Relaxed point defects in CuP2 (P21/c)

Each is one defect in a periodic cell, named by the atoms that it adds and removes. Nearby atoms may have rearranged, and its site needn't be the most stable one. Unless it was free, the lattice is the bulk crystal's, which may come from another functional.

One interstitial P atom (Cu24P49, charge -3), relaxed in r2SCAN:
73
Lattice="0 -9.5854 0 -8.6512 0 6.9254 -8.6558 0 -6.9417" pbc="T T T"
Cu -9.793 -5.401 -5.909
P -9.197 -3.14 -5.89
P -7.745 -1.271 -5.651
P -7.659 -6.175 -5.533
P -10.976 -8.497 -4.863
P -11.193 -3.94 -4.67
Cu -9.036 -7.309 -4.078
P -12.187 -0.603 -4.068
P -6.363 -0.51 -4.092
P -6.366 -5.312 -3.995
Cu -8.832 -2.315 -3.847
P -7.909 -8.965 -2.967
Cu -11.219 -7.02 -2.961
Cu -11.175 -2.316 -2.996
P -7.945 -4.171 -2.937
Cu -5.411 -2.125 -2.888
Cu -5.349 -6.941 -2.84
P -9.284 -5.777 -2.172
P -3.407 -5.779 -2.095
P -3.456 -1.113 -2.057
P -9.204 -0.973 -2.111
P -12.437 -3.501 -1.461
P -12.396 -8.278 -1.409
P -6.602 -8.198 -1.389
P -6.605 -3.431 -1.386
Cu -4.685 -9.478 -0.579
Cu -10.451 -9.359 -0.616
Cu -16.206 -9.342 -0.571
P -13.673 -6.66 -0.61
P -7.936 -6.576 -0.636
Cu -4.704 -4.596 -0.616
Cu -10.469 -4.502 -0.644
P -13.624 -1.869 -0.606
P -7.86 -1.79 -0.578
P -2.123 -6.63 -0.535
Cu -16.447 -4.578 -0.416
P -1.879 -2.038 -0.304
P -3.698 -7.774 0.526
P -9.451 -7.686 0.491
Cu -12.602 -5.008 0.463
Cu -6.875 -4.927 0.473
P -9.411 -2.897 0.51
Cu -12.578 -0.206 0.494
Cu -1.092 -0.028 0.504
P -15.084 -7.794 0.607
P -15.101 -2.966 0.559
P -3.671 -3.033 0.606
Cu -6.841 -0.139 0.558
P -5.114 -6.254 1.322
P -10.71 -6.094 1.336
P -10.706 -1.311 1.339
P -4.924 -1.376 1.361
P -8.116 -8.489 2.034
P -8.049 -3.697 2.018
P -13.66 -8.513 2.099
P -13.714 -3.754 2.053
P -9.328 -5.315 2.837
Cu -6.209 -7.512 2.888
P -3.871 -5.499 2.926
Cu -6.128 -2.619 2.855
Cu -11.914 -2.5 2.895
P -9.371 -0.488 2.857
Cu -11.846 -7.289 2.956
P -10.81 -4.146 3.922
Cu -8.229 -2.063 3.855
P -10.93 -9.058 4.049
P -5.077 -9.076 3.997
Cu -8.339 -6.997 3.974
P -5.277 -4.318 4.052
P -6.374 -1.033 4.851
P -6.532 -5.903 4.951
P -9.342 -3.337 5.282
P -9.516 -8.234 5.534

One interstitial P atom (Cu24P49, charge +2, atomic moments summing to 0.7 μB), loosely relaxed in r2SCAN:
73
Lattice="0 -9.5854 0 -8.6512 0 6.9254 -8.6558 0 -6.9417" pbc="T T T"
P -7.816 -1.347 -5.562
P -7.769 -6.127 -5.537
P -10.814 -8.567 -4.756
P -10.809 -3.858 -4.817
Cu -9.092 -7.209 -4.024
P -12.206 -5.359 -3.977
P -6.409 -5.354 -4.008
Cu -8.976 -2.576 -4.011
P -6.468 -0.508 -4.021
P -11.986 -0.552 -3.757
P -8.134 -9.01 -3.039
Cu -5.38 -2.206 -3
P -13.69 -9.026 -2.853
Cu -5.373 -7.064 -2.939
P -13.73 -4.233 -2.864
P -7.911 -4.196 -2.894
Cu -11.188 -6.979 -2.795
Cu -11.048 -2.346 -2.77
P -3.256 -1.309 -2.347
P -9.301 -5.718 -2.098
P -9.215 -1.071 -2.057
P -3.509 -5.905 -2.034
Cu -4.985 -9.553 -1.888
P -6.861 -8.111 -1.556
P -6.522 -3.43 -1.372
P -12.377 -8.225 -1.291
P -12.403 -3.453 -1.323
P -7.971 -6.526 -0.599
Cu -10.453 -4.486 -0.568
P -2.068 -1.89 -0.573
Cu -16.221 -9.381 -0.549
Cu -10.419 -9.382 -0.541
P -2.168 -6.775 -0.544
P -13.646 -6.594 -0.506
Cu -16.247 -4.613 -0.534
Cu -4.665 -4.608 -0.506
P -13.657 -1.827 -0.53
P -7.782 -1.799 -0.549
Cu -7.04 -9.489 0.328
P -4.846 -9.464 0.322
P -15.171 -7.733 0.564
P -9.429 -7.686 0.56
Cu -1.069 -5.167 0.583
Cu -6.827 -4.985 0.563
Cu -12.566 -4.925 0.596
P -3.488 -3.048 0.611
P -15.198 -2.943 0.553
P -9.321 -2.919 0.555
Cu -12.563 -0.202 0.578
Cu -1.067 -0.226 0.553
P -3.641 -7.766 0.819
P -10.701 -6.092 1.404
P -10.621 -1.345 1.355
P -4.947 -6.104 1.456
P -4.588 -1.502 1.695
P -13.806 -8.549 2.074
P -8.047 -8.452 2.076
P -13.845 -3.714 2.093
P -8.008 -3.747 2.101
Cu -11.821 -2.748 2.781
Cu -11.865 -7.401 2.92
P -9.292 -5.37 2.906
P -9.237 -0.537 2.855
Cu -6.115 -7.381 3.002
Cu -6.112 -2.578 2.979
P -10.795 -9.08 3.978
Cu -8.273 -2.217 4.015
Cu -8.282 -6.993 4.083
P -10.841 -4.327 4.051
P -6.347 -5.844 4.888
P -6.345 -1.031 4.878
P -9.458 -3.505 5.538
P -9.497 -8.311 5.557

One interstitial P atom (Cu24P49, charge -2, atomic moments summing to 0.5 μB), loosely relaxed in r2SCAN:
73
Lattice="0 -9.5854 0 -8.6512 0 6.9254 -8.6558 0 -6.9417" pbc="T T T"
Cu -9.777 -5.391 -5.937
P -9.139 -3.061 -5.895
P -7.732 -1.25 -5.712
P -7.672 -6.173 -5.528
P -10.978 -8.498 -4.87
P -11.114 -3.916 -4.712
Cu -9.039 -7.325 -4.075
P -12.184 -0.593 -4.064
P -6.394 -0.528 -4.079
P -6.368 -5.308 -4
Cu -8.811 -2.327 -3.82
P -7.93 -8.977 -2.961
Cu -11.218 -7.011 -2.967
Cu -11.148 -2.298 -2.993
Cu -5.369 -6.956 -2.859
P -7.945 -4.192 -2.916
Cu -5.417 -2.136 -2.886
P -9.283 -5.794 -2.156
P -3.443 -5.785 -2.089
P -3.466 -1.107 -2.052
P -9.218 -0.976 -2.084
P -12.419 -3.496 -1.471
P -12.392 -8.263 -1.418
P -6.608 -8.215 -1.395
P -6.601 -3.438 -1.373
Cu -4.695 -9.464 -0.579
Cu -16.203 -9.317 -0.606
Cu -10.461 -9.349 -0.607
P -13.667 -6.651 -0.608
P -7.933 -6.599 -0.625
Cu -4.705 -4.594 -0.59
Cu -10.469 -4.523 -0.636
P -13.602 -1.858 -0.621
P -7.865 -1.806 -0.562
P -2.134 -6.633 -0.546
Cu -16.444 -4.586 -0.414
P -1.921 -1.976 -0.356
P -3.703 -7.766 0.526
P -9.447 -7.7 0.51
Cu -12.597 -5.007 0.473
Cu -6.875 -4.951 0.489
P -15.076 -2.961 0.532
P -9.423 -2.908 0.522
Cu -12.578 -0.202 0.498
Cu -1.09 -0.002 0.49
P -15.096 -7.779 0.589
P -3.648 -3.015 0.593
Cu -6.84 -0.152 0.564
P -5.091 -6.232 1.332
P -10.71 -6.106 1.345
P -4.916 -1.378 1.367
P -10.709 -1.317 1.351
P -8.11 -8.509 2.046
P -13.718 -3.745 2.049
P -8.059 -3.72 2.026
P -13.695 -8.533 2.086
P -9.336 -5.327 2.85
Cu -6.202 -7.508 2.87
Cu -11.873 -7.314 2.941
P -3.833 -5.471 2.918
Cu -6.141 -2.616 2.86
Cu -11.922 -2.507 2.904
P -9.369 -0.508 2.873
P -10.85 -4.178 3.928
Cu -8.247 -2.096 3.906
P -10.929 -9.057 4.042
P -5.076 -9.069 3.993
Cu -8.317 -6.991 3.978
P -5.251 -4.305 4.043
P -6.369 -1.035 4.84
P -6.514 -5.881 4.943
P -9.401 -3.374 5.326
P -9.519 -8.22 5.518

Cu in place of one P atom (Cu25P47, charge +2), relaxed in r2SCAN:
72
Lattice="0 -9.5854 0 -8.6512 0 6.9254 -8.6558 0 -6.9417" pbc="T T T"
P -7.853 -6.108 -5.593
P -7.798 -1.297 -5.589
P -10.98 -8.602 -4.945
P -10.882 -3.71 -4.917
Cu -9.059 -7.561 -4.291
Cu -9.069 -2.433 -4.066
P -12.067 -5.311 -4.016
P -6.533 -5.284 -4.036
P -6.485 -0.469 -4.047
Cu -11.25 -7.149 -3.053
Cu -5.383 -2.092 -2.98
P -8.028 -8.959 -2.884
Cu -5.446 -6.965 -2.947
P -8.039 -4.138 -2.947
Cu -11.17 -2.154 -2.904
Cu -9.253 -5.858 -2.204
P -3.545 -5.808 -2.097
P -9.271 -1.001 -2.071
P -3.499 -1.009 -2.121
P -6.594 -3.353 -1.527
P -12.383 -8.25 -1.399
P -6.652 -8.156 -1.377
P -12.364 -3.42 -1.406
Cu -16.232 -9.356 -0.628
Cu -4.749 -9.371 -0.627
P -13.662 -6.622 -0.598
P -2.159 -6.626 -0.601
Cu -16.232 -4.571 -0.608
P -13.665 -1.822 -0.583
P -7.857 -1.817 -0.592
P -2.153 -1.834 -0.602
Cu -10.482 -9.386 -0.529
P -7.94 -6.607 -0.528
Cu -4.822 -4.58 -0.54
Cu -10.552 -4.532 -0.406
P -15.2 -7.712 0.512
P -3.675 -7.747 0.503
Cu -1.081 -4.987 0.49
P -3.67 -2.951 0.534
P -15.188 -2.935 0.531
Cu -1.048 -0.213 0.509
P -9.384 -7.771 0.579
Cu -12.683 -5.021 0.61
P -9.353 -2.934 0.561
Cu -12.636 -0.184 0.56
Cu -6.843 -0.168 0.558
Cu -6.833 -5.215 0.843
P -10.659 -6.121 1.35
P -4.834 -6.127 1.412
P -4.956 -1.361 1.374
P -10.671 -1.34 1.358
P -13.852 -8.485 2.05
P -8.053 -8.547 2.114
P -13.844 -3.708 2.075
P -8.039 -3.742 2.117
Cu -11.936 -7.319 2.874
Cu -6.135 -7.33 2.882
P -9.346 -5.34 2.913
Cu -11.901 -2.57 2.872
Cu -6.123 -2.603 2.904
P -9.334 -0.57 2.913
P -3.602 -0.572 2.884
P -10.873 -9.002 3.975
P -5.101 -9.021 4.015
Cu -8.276 -6.999 4.016
P -10.894 -4.226 4.007
P -5.025 -4.243 4.008
Cu -8.285 -2.222 4.02
P -6.352 -5.813 4.826
P -6.375 -1.057 4.824
P -9.524 -8.234 5.513
P -9.526 -3.452 5.531

Cu in place of one P atom (Cu25P47, charge -2), loosely relaxed in r2SCAN:
72
Lattice="0 -9.5854 0 -8.6512 0 6.9254 -8.6558 0 -6.9417" pbc="T T T"
P -7.766 -6.127 -5.562
P -7.779 -1.339 -5.591
P -10.957 -3.762 -4.879
P -10.841 -8.579 -4.834
Cu -9.076 -7.195 -4.068
Cu -9.021 -2.608 -4.089
P -12.204 -5.378 -4.048
P -6.406 -5.335 -4.036
P -12.184 -0.598 -4.039
P -6.587 -0.414 -4.044
Cu -5.478 -2.105 -2.986
Cu -11.132 -6.989 -2.869
Cu -5.401 -6.989 -2.93
P -7.969 -4.229 -2.942
Cu -11.186 -2.306 -2.945
Cu -8.035 -9.117 -2.644
P -3.488 -5.85 -2.069
P -9.433 -1.14 -2.11
P -3.542 -1.035 -2.087
P -9.19 -5.837 -2.043
P -12.375 -8.248 -1.405
P -12.392 -3.505 -1.413
P -6.635 -3.392 -1.425
P -6.554 -8.117 -1.329
Cu -16.223 -9.39 -0.585
Cu -10.437 -9.335 -0.596
P -13.661 -6.639 -0.602
P -2.094 -6.645 -0.559
Cu -16.218 -4.605 -0.596
Cu -10.465 -4.6 -0.565
Cu -4.729 -4.605 -0.569
P -13.632 -1.865 -0.601
P -8.012 -1.823 -0.63
P -2.162 -1.841 -0.576
Cu -4.694 -9.343 -0.52
P -7.811 -6.577 -0.487
P -15.157 -7.749 0.532
Cu -12.612 -5.001 0.54
P -15.174 -2.954 0.51
Cu -12.568 -0.214 0.507
Cu -6.874 -0.203 0.48
Cu -1.056 -0.24 0.527
P -3.575 -7.779 0.598
P -9.384 -7.714 0.552
Cu -1.049 -4.991 0.561
Cu -6.861 -4.856 0.578
P -9.431 -2.962 0.591
P -3.681 -2.958 0.55
P -4.9 -6.171 1.373
P -10.692 -6.13 1.387
P -10.719 -1.353 1.407
P -4.928 -1.324 1.366
P -13.788 -8.574 2.014
P -13.817 -3.719 2.047
P -8.049 -8.565 2.064
P -8.089 -3.708 2.133
Cu -11.917 -7.384 2.889
Cu -6.134 -7.408 2.892
P -9.336 -5.353 2.917
Cu -11.933 -2.599 2.936
Cu -6.111 -2.595 2.902
P -9.345 -0.56 2.908
P -10.887 -9.03 4.019
P -5.061 -9.045 4.001
Cu -8.293 -7.03 3.997
P -5.091 -4.268 4.01
P -10.869 -4.246 4.037
Cu -8.278 -2.205 4.021
P -6.375 -5.87 4.813
P -6.35 -1.049 4.835
P -9.499 -8.266 5.531
P -9.511 -3.442 5.552

Cu in place of one P atom (Cu25P47, charge -4), relaxed in r2SCAN:
72
Lattice="0 -9.5854 0 -8.6512 0 6.9254 -8.6558 0 -6.9417" pbc="T T T"
P -7.745 -1.263 -5.571
P -7.824 -6.142 -5.521
P -11.038 -8.544 -4.864
P -10.885 -3.782 -4.818
Cu -9.077 -7.478 -4.153
P -12.163 -5.43 -4.016
P -6.508 -5.283 -3.975
Cu -8.961 -2.427 -4.039
P -12.26 -0.585 -4.049
P -6.399 -0.535 -4.013
Cu -11.182 -7.105 -2.954
P -7.97 -8.973 -2.948
Cu -5.43 -6.971 -2.913
P -13.662 -4.256 -2.913
P -8.047 -4.156 -2.939
Cu -11.14 -2.191 -2.937
Cu -5.328 -2.161 -2.89
Cu -9.304 -5.82 -2.281
P -3.496 -5.837 -2.089
P -3.454 -1.062 -2.052
P -9.251 -0.983 -2.108
P -12.386 -8.275 -1.421
P -6.651 -8.204 -1.356
P -12.285 -3.467 -1.382
P -6.617 -3.392 -1.445
P -7.984 -6.55 -0.658
Cu -4.738 -9.426 -0.589
Cu -10.446 -9.334 -0.582
P -13.619 -6.651 -0.575
Cu -4.725 -4.572 -0.592
P -13.659 -1.873 -0.598
P -7.897 -1.82 -0.589
Cu -16.254 -9.352 -0.54
P -2.163 -6.649 -0.544
Cu -16.217 -4.599 -0.539
Cu -10.483 -4.633 -0.503
P -2.092 -1.851 -0.523
P -9.351 -7.719 0.544
Cu -6.88 -4.974 0.505
P -9.435 -2.958 0.527
Cu -12.603 -0.197 0.503
Cu -6.854 -0.193 0.55
P -15.187 -7.702 0.555
P -3.736 -7.748 0.551
Cu -12.591 -5.017 0.583
Cu -1.066 -5.025 0.559
P -15.151 -2.95 0.57
P -3.617 -2.995 0.586
Cu -1.092 -0.16 0.615
P -10.674 -6.153 1.382
P -4.987 -6.095 1.368
P -4.941 -1.403 1.376
P -10.693 -1.32 1.372
P -13.796 -8.523 2.053
P -8.043 -8.541 2.109
P -13.77 -3.77 2.057
P -8.062 -3.74 2.06
Cu -11.905 -7.379 2.923
Cu -6.124 -7.37 2.933
P -9.311 -5.356 2.898
Cu -6.123 -2.665 2.907
Cu -11.872 -2.599 2.887
P -9.319 -0.563 2.913
P -5.128 -9.057 4.037
P -10.855 -9.037 4.032
Cu -8.277 -6.994 4.035
P -10.848 -4.242 4.017
Cu -8.289 -2.26 3.98
P -6.332 -5.824 4.866
P -6.425 -1.065 4.861
P -9.5 -8.226 5.556
P -9.483 -3.477 5.554

Cu in place of one P atom (Cu25P47, charge +1, atomic moments summing to 0.7 μB), relaxed in r2SCAN:
72
Lattice="0 -9.5854 0 -8.6512 0 6.9254 -8.6558 0 -6.9417" pbc="T T T"
P -7.837 -6.108 -5.588
P -7.798 -1.286 -5.595
P -10.991 -8.59 -4.94
P -10.885 -3.698 -4.904
Cu -9.057 -7.566 -4.3
Cu -9.043 -2.432 -4.061
P -6.481 -0.47 -4.054
P -12.079 -5.306 -4.021
P -6.513 -5.28 -4.035
Cu -11.247 -7.136 -3.054
P -8.029 -4.136 -2.969
Cu -5.391 -2.099 -2.976
P -8.026 -8.963 -2.888
Cu -5.451 -6.958 -2.937
Cu -11.17 -2.153 -2.916
Cu -9.233 -5.85 -2.218
P -3.539 -5.811 -2.09
P -9.272 -1.003 -2.073
P -3.503 -1.013 -2.114
P -6.591 -3.367 -1.512
P -12.382 -8.253 -1.412
P -6.665 -8.152 -1.375
P -12.354 -3.419 -1.41
Cu -16.232 -9.358 -0.614
Cu -4.745 -9.367 -0.62
P -13.652 -6.625 -0.604
P -2.152 -6.624 -0.595
Cu -16.232 -4.572 -0.609
P -13.661 -1.826 -0.586
P -7.854 -1.824 -0.596
P -2.153 -1.834 -0.595
Cu -10.484 -9.388 -0.528
P -7.974 -6.611 -0.528
Cu -4.819 -4.581 -0.546
Cu -10.546 -4.545 -0.401
P -15.19 -7.71 0.512
P -3.681 -7.738 0.503
Cu -1.077 -4.982 0.502
P -3.67 -2.956 0.535
P -15.193 -2.928 0.527
Cu -1.058 -0.207 0.515
P -9.406 -7.769 0.589
Cu -12.675 -5.025 0.604
P -9.354 -2.936 0.56
Cu -12.636 -0.191 0.56
Cu -6.845 -0.171 0.553
Cu -6.843 -5.198 0.803
P -10.681 -6.125 1.371
P -4.85 -6.125 1.413
P -4.958 -1.357 1.363
P -10.67 -1.341 1.361
P -8.055 -8.552 2.108
P -13.842 -8.483 2.052
P -13.839 -3.708 2.056
P -8.041 -3.745 2.115
Cu -11.938 -7.336 2.898
Cu -6.136 -7.334 2.888
P -9.346 -5.341 2.914
Cu -11.907 -2.57 2.869
Cu -6.12 -2.601 2.906
P -9.33 -0.569 2.919
P -3.603 -0.574 2.876
P -10.871 -9.008 3.988
P -5.105 -9.025 4.009
Cu -8.281 -6.998 4.014
P -10.896 -4.224 4.006
P -5.027 -4.237 4.013
Cu -8.283 -2.225 4.02
P -6.349 -5.817 4.823
P -6.377 -1.056 4.83
P -9.517 -8.233 5.521
P -9.528 -3.451 5.531

Cu in place of one P atom (Cu25P47, charge -1, atomic moments summing to 0.7 μB), relaxed in r2SCAN:
72
Lattice="0 -9.5854 0 -8.6512 0 6.9254 -8.6558 0 -6.9417" pbc="T T T"
P -7.767 -6.126 -5.562
P -7.806 -1.325 -5.56
P -10.971 -3.768 -4.881
P -10.863 -8.576 -4.836
Cu -9.101 -7.186 -4.081
Cu -9.036 -2.648 -4.101
P -12.213 -5.379 -4.042
P -6.407 -5.334 -4.041
P -12.208 -0.59 -4.042
P -6.554 -0.447 -4.001
Cu -11.209 -2.313 -2.965
Cu -5.451 -2.132 -2.956
Cu -11.146 -6.99 -2.863
Cu -5.369 -6.963 -2.937
P -7.967 -4.242 -2.936
Cu -8.038 -9.128 -2.604
P -9.197 -5.844 -2.057
P -3.474 -5.845 -2.075
P -9.438 -1.169 -2.145
P -3.521 -1.034 -2.085
P -12.384 -8.246 -1.395
P -6.524 -8.101 -1.355
P -12.402 -3.498 -1.405
P -6.632 -3.408 -1.42
Cu -16.231 -9.391 -0.575
Cu -10.41 -9.327 -0.629
P -13.667 -6.632 -0.585
P -2.091 -6.646 -0.564
Cu -16.217 -4.583 -0.58
Cu -10.47 -4.608 -0.571
Cu -4.712 -4.619 -0.562
P -13.64 -1.852 -0.594
P -8.004 -1.84 -0.639
P -2.153 -1.847 -0.573
Cu -4.687 -9.347 -0.533
P -7.813 -6.58 -0.507
Cu -6.881 -0.198 0.448
P -15.168 -7.753 0.536
P -9.375 -7.716 0.549
P -3.684 -2.954 0.547
P -15.18 -2.924 0.539
Cu -12.561 -0.203 0.511
Cu -1.069 -0.232 0.534
P -3.578 -7.77 0.591
Cu -12.615 -4.989 0.553
Cu -1.049 -4.994 0.562
Cu -6.855 -4.869 0.571
P -9.433 -2.965 0.581
P -4.902 -6.17 1.377
P -10.687 -6.131 1.379
P -10.71 -1.347 1.399
P -4.943 -1.325 1.357
P -13.808 -8.569 2.04
P -8.037 -8.567 2.055
P -13.82 -3.708 2.069
P -8.081 -3.713 2.119
Cu -11.904 -7.386 2.879
Cu -6.135 -7.4 2.892
P -9.332 -5.354 2.909
Cu -11.918 -2.592 2.931
Cu -6.114 -2.593 2.899
P -9.335 -0.561 2.901
P -10.875 -9.028 4.013
P -5.076 -9.038 4.011
Cu -8.289 -7.028 3.997
P -5.099 -4.266 4.015
P -10.862 -4.242 4.029
Cu -8.277 -2.208 4.016
P -6.385 -5.86 4.83
P -6.361 -1.047 4.843
P -9.492 -8.266 5.53
P -9.504 -3.446 5.55

Cu in place of one P atom (Cu25P47, charge -3, atomic moments summing to 0.5 μB), relaxed in r2SCAN:
72
Lattice="0 -9.5854 0 -8.6512 0 6.9254 -8.6558 0 -6.9417" pbc="T T T"
P -7.748 -1.28 -5.561
P -7.815 -6.138 -5.528
P -11.041 -8.532 -4.858
P -10.901 -3.774 -4.821
Cu -9.077 -7.489 -4.185
P -12.264 -0.58 -4.051
P -12.169 -5.417 -4.012
P -6.492 -5.292 -3.979
Cu -8.968 -2.454 -4.035
P -6.403 -0.531 -4.014
P -7.982 -8.976 -2.951
Cu -11.174 -7.092 -2.963
Cu -5.423 -6.973 -2.903
P -8.025 -4.17 -2.938
Cu -11.151 -2.192 -2.946
Cu -5.336 -2.15 -2.887
Cu -9.262 -5.861 -2.272
P -3.486 -5.836 -2.089
P -3.46 -1.053 -2.054
P -9.251 -0.994 -2.112
P -12.382 -8.268 -1.428
P -6.665 -8.185 -1.36
P -12.32 -3.456 -1.402
P -6.604 -3.401 -1.443
Cu -4.738 -9.403 -0.59
Cu -10.448 -9.346 -0.583
P -13.625 -6.653 -0.587
P -7.976 -6.568 -0.6
Cu -4.715 -4.578 -0.589
P -13.66 -1.859 -0.593
P -7.887 -1.826 -0.595
Cu -16.241 -9.373 -0.534
P -2.149 -6.644 -0.546
Cu -16.221 -4.594 -0.542
Cu -10.496 -4.628 -0.5
P -2.098 -1.846 -0.526
P -3.727 -7.735 0.543
Cu -6.856 -4.981 0.526
P -9.417 -2.955 0.527
Cu -12.602 -0.195 0.507
Cu -6.857 -0.184 0.544
P -15.176 -7.708 0.551
P -9.367 -7.737 0.559
Cu -12.609 -5.023 0.576
Cu -1.065 -5.014 0.565
P -3.625 -2.985 0.578
P -15.157 -2.946 0.569
Cu -1.08 -0.169 0.624
P -10.681 -6.152 1.386
P -4.969 -6.099 1.367
P -4.945 -1.39 1.37
P -10.695 -1.332 1.366
P -13.795 -8.522 2.056
P -8.05 -8.545 2.112
P -13.78 -3.766 2.06
P -8.057 -3.741 2.064
Cu -11.906 -7.381 2.929
Cu -6.128 -7.371 2.925
P -9.315 -5.349 2.897
Cu -11.88 -2.596 2.891
Cu -6.127 -2.649 2.896
P -9.323 -0.575 2.912
P -5.126 -9.05 4.032
P -10.85 -9.038 4.033
Cu -8.281 -6.994 4.029
P -5.031 -4.254 4.021
P -10.847 -4.236 4.019
Cu -8.284 -2.255 3.993
P -6.345 -5.828 4.861
P -6.416 -1.063 4.856
P -9.494 -8.232 5.557
P -9.486 -3.467 5.557

P in place of one Cu atom (Cu23P49, charge +2), loosely relaxed in r2SCAN:
72
Lattice="0 -9.5854 0 -8.6512 0 6.9254 -8.6558 0 -6.9417" pbc="T T T"
P -7.688 -5.931 -5.644
P -7.823 -1.293 -5.537
P -11.133 -8.76 -4.903
P -10.892 -3.77 -4.866
P -12.154 -5.392 -4.035
P -6.35 -5.258 -4.036
Cu -9.029 -2.527 -4.008
P -6.464 -0.453 -4.041
P -9.004 -7.199 -3.723
Cu -11.256 -7.244 -3.12
Cu -5.39 -6.947 -2.919
P -7.847 -4.106 -2.913
Cu -11.223 -2.263 -2.946
Cu -5.407 -2.06 -2.887
P -7.958 -8.974 -2.785
P -3.467 -5.872 -2.074
P -3.458 -1.051 -2.087
P -9.316 -1.021 -2.113
P -9.014 -5.749 -2.002
P -12.44 -8.297 -1.433
P -12.414 -3.469 -1.396
P -6.538 -3.362 -1.355
P -6.522 -8.193 -1.34
Cu -16.176 -4.478 -0.653
Cu -4.722 -9.469 -0.573
Cu -10.484 -9.359 -0.574
P -13.663 -6.646 -0.612
Cu -4.68 -4.663 -0.552
Cu -10.468 -4.591 -0.608
P -2.113 -1.863 -0.565
P -13.67 -1.821 -0.601
P -7.921 -1.792 -0.577
Cu -16.258 -9.367 -0.524
P -2.104 -6.683 -0.538
P -7.771 -6.625 -0.446
P -3.699 -7.785 0.519
P -9.414 -7.731 0.549
Cu -12.606 -4.992 0.495
Cu -1.016 -5.003 0.526
P -3.626 -3.008 0.543
P -9.438 -2.935 0.531
Cu -12.632 -0.189 0.533
P -15.192 -7.7 0.551
Cu -6.786 -4.918 0.642
P -15.169 -2.892 0.575
Cu -6.863 -0.174 0.573
Cu -1.085 -0.23 0.578
P -5.028 -1.477 1.328
P -4.891 -6.15 1.391
P -10.708 -6.136 1.353
P -10.715 -1.331 1.37
P -13.747 -3.681 2.038
P -13.813 -8.482 2.06
P -8.078 -8.539 2.091
P -8.121 -3.745 2.08
Cu -6.174 -2.776 2.807
Cu -11.895 -7.386 2.905
Cu -6.142 -7.394 2.874
P -9.364 -5.36 2.889
Cu -11.912 -2.566 2.93
P -3.735 -0.704 2.872
P -9.334 -0.583 2.899
P -5.181 -9.086 4
P -10.845 -9.033 4.016
Cu -8.29 -7.001 3.993
P -5.067 -4.283 4.004
P -10.882 -4.25 4.018
Cu -8.267 -2.25 4.011
P -6.378 -5.849 4.821
P -6.449 -1.065 4.879
P -9.48 -8.259 5.541
P -9.516 -3.488 5.549

P in place of one Cu atom (Cu23P49, charge -2), loosely relaxed in r2SCAN:
72
Lattice="0 -9.5854 0 -8.6512 0 6.9254 -8.6558 0 -6.9417" pbc="T T T"
P -7.791 -1.365 -5.552
P -10.967 -8.636 -4.861
P -10.95 -3.681 -4.91
P -8.874 -6.606 -4.642
P -12.114 -5.35 -4.079
P -6.913 -5.692 -4.013
Cu -9.024 -2.595 -4.034
P -6.524 -0.542 -3.981
Cu -10.911 -6.998 -3.082
Cu -11.183 -2.181 -2.973
P -8.17 -9.047 -2.941
Cu -5.497 -7.089 -2.909
P -13.641 -4.269 -2.92
P -8.087 -4.268 -2.862
Cu -5.48 -2.228 -2.907
P -3.534 -5.848 -2.101
P -3.488 -1.007 -2.099
P -9.319 -1.104 -2.038
P -9.421 -5.713 -1.838
P -12.198 -8.238 -1.557
P -6.784 -8.271 -1.404
P -6.657 -3.489 -1.366
P -12.307 -3.422 -1.411
Cu -4.751 -9.227 -0.739
Cu -16.171 -4.417 -0.741
Cu -16.207 -9.482 -0.586
P -13.488 -6.723 -0.645
P -2.144 -6.616 -0.564
Cu -4.72 -4.617 -0.56
P -13.585 -1.839 -0.567
P -2.16 -1.809 -0.557
Cu -10.481 -9.395 -0.482
P -7.949 -6.615 -0.512
P -7.922 -1.888 -0.537
Cu -10.595 -4.52 -0.346
P -14.998 -7.866 0.392
P -3.706 -2.934 0.539
Cu -6.839 -0.189 0.474
P -3.65 -7.757 0.557
P -9.421 -7.743 0.632
Cu -6.837 -5.009 0.594
Cu -1.051 -5.009 0.588
P -15.085 -2.936 0.589
Cu -1.036 -0.206 0.565
Cu -12.684 -5.139 0.748
P -9.413 -2.949 0.665
Cu -12.572 -0.31 0.7
P -16.076 -6.009 0.833
P -4.893 -6.143 1.395
P -5.066 -1.415 1.38
P -10.69 -6.129 1.459
P -10.628 -1.313 1.458
P -13.819 -8.579 2.097
P -7.995 -8.542 2.093
P -8.036 -3.779 2.145
P -13.841 -3.76 2.168
P -3.646 -0.621 2.818
Cu -11.956 -7.362 2.944
Cu -6.119 -7.37 2.936
Cu -11.966 -2.516 2.905
P -9.335 -5.345 2.99
Cu -6.148 -2.676 2.968
P -9.266 -0.525 2.968
P -10.828 -8.992 4.042
P -5.046 -9.046 4.005
P -10.904 -4.201 4.034
Cu -8.258 -6.986 4.075
Cu -8.276 -2.205 4.096
P -6.251 -5.857 4.804
P -6.295 -1.097 4.846
P -9.484 -8.238 5.586
P -9.543 -3.435 5.564
